Relaxed point defects in Ti3N2 (R-3c)

Each is one defect in a periodic cell, named by the atoms that it adds and removes. Nearby atoms may have rearranged, and its site needn't be the most stable one. Unless it was free, the lattice is the bulk crystal's, which may come from another functional.

One interstitial Cu atom (CuN32Ti48), relaxed in r2SCAN with the lattice free:
81
Lattice="-5.1826 -9.0096 0.0016 -15.58 -8.9911 -0.0035 25.9618 14.9896 -9.644" pbc="T T T"
N 10.352 0.012 -9.565
N 12.97 4.508 -9.559
N 18.145 4.502 -9.484
N 20.735 8.987 -9.483
Ti 8.593 -0.047 -8.45
Ti 5.982 1.544 -8.452
Ti 11.222 1.562 -8.492
Ti 13.871 3.002 -8.451
Ti 11.208 4.471 -8.501
Ti 16.446 7.54 -8.466
Ti 3.38 -2.939 -8.393
Ti 6.089 -1.515 -8.431
Ti 8.677 2.99 -8.443
Ti 16.394 4.453 -8.38
Ti 13.799 6.06 -8.439
Ti 18.973 8.97 -8.438
N 5.203 -2.991 -7.349
N 7.759 1.452 -7.34
N 12.952 1.515 -7.349
N 10.399 2.979 -7.292
N 15.504 6.044 -7.329
N -0.087 -6.014 -7.13
N 7.759 -1.503 -7.147
N 2.572 -1.413 -7.144
Ti -0.836 -4.429 -6
Ti 1.445 -2.611 -6.014
Ti 4.315 -1.591 -6.004
Ti 6.897 -0.023 -6.004
Ti 1.672 0.115 -6.044
Ti 4.211 1.462 -6.033
Ti 9.438 1.568 -5.993
Ti 6.726 2.637 -6.022
Ti 12.117 2.937 -6.009
Ti 9.886 4.504 -6.04
Ti 12.089 6.003 -6.016
Ti 14.646 7.521 -6.005
Cu 2.538 -4.453 -5.804
N -5.25 -8.937 -4.907
N -2.585 -4.508 -4.919
N 5.13 -0.043 -4.918
N -5.165 -6.011 -4.802
N -2.625 -7.505 -4.701
N -0.094 -2.924 -4.674
N 7.759 1.459 -4.679
N 10.411 5.989 -4.68
Ti -9.567 -10.451 -3.597
Ti -6.906 -8.976 -3.577
Ti -4.394 -7.492 -3.603
Ti -6.893 -5.973 -3.601
Ti -1.773 -5.957 -3.599
Ti -4.296 -4.549 -3.597
Ti 0.852 -4.471 -3.595
Ti -1.812 -3.023 -3.585
Ti 3.449 -3.013 -3.583
Ti 0.785 -1.396 -3.588
Ti 3.478 -0.011 -3.608
Ti 5.979 1.431 -3.604
N -7.821 -10.489 -2.471
N -0.012 -5.999 -2.524
N 2.557 -1.499 -2.518
N -13.003 -13.502 -2.399
N -5.219 -5.981 -2.353
N -10.423 -8.989 -2.297
N -5.212 -8.98 -2.272
N -2.633 -4.489 -2.283
Ti -13.84 -11.941 -1.231
Ti -11.322 -10.499 -1.198
Ti -8.674 -9.04 -1.17
Ti -6.058 -7.45 -1.155
Ti -11.266 -7.429 -1.218
Ti -8.743 -5.98 -1.225
Ti -3.544 -5.974 -1.162
Ti -6.09 -4.537 -1.176
Ti -0.858 -4.531 -1.21
Ti -3.465 -2.935 -1.157
Ti -0.964 -1.472 -1.173
Ti 1.739 -0.035 -1.195
N -15.611 -11.978 -0.164
N -18.195 -16.487 -0.11
N -10.41 -11.985 -0.086
N -7.827 -7.487 -0.092
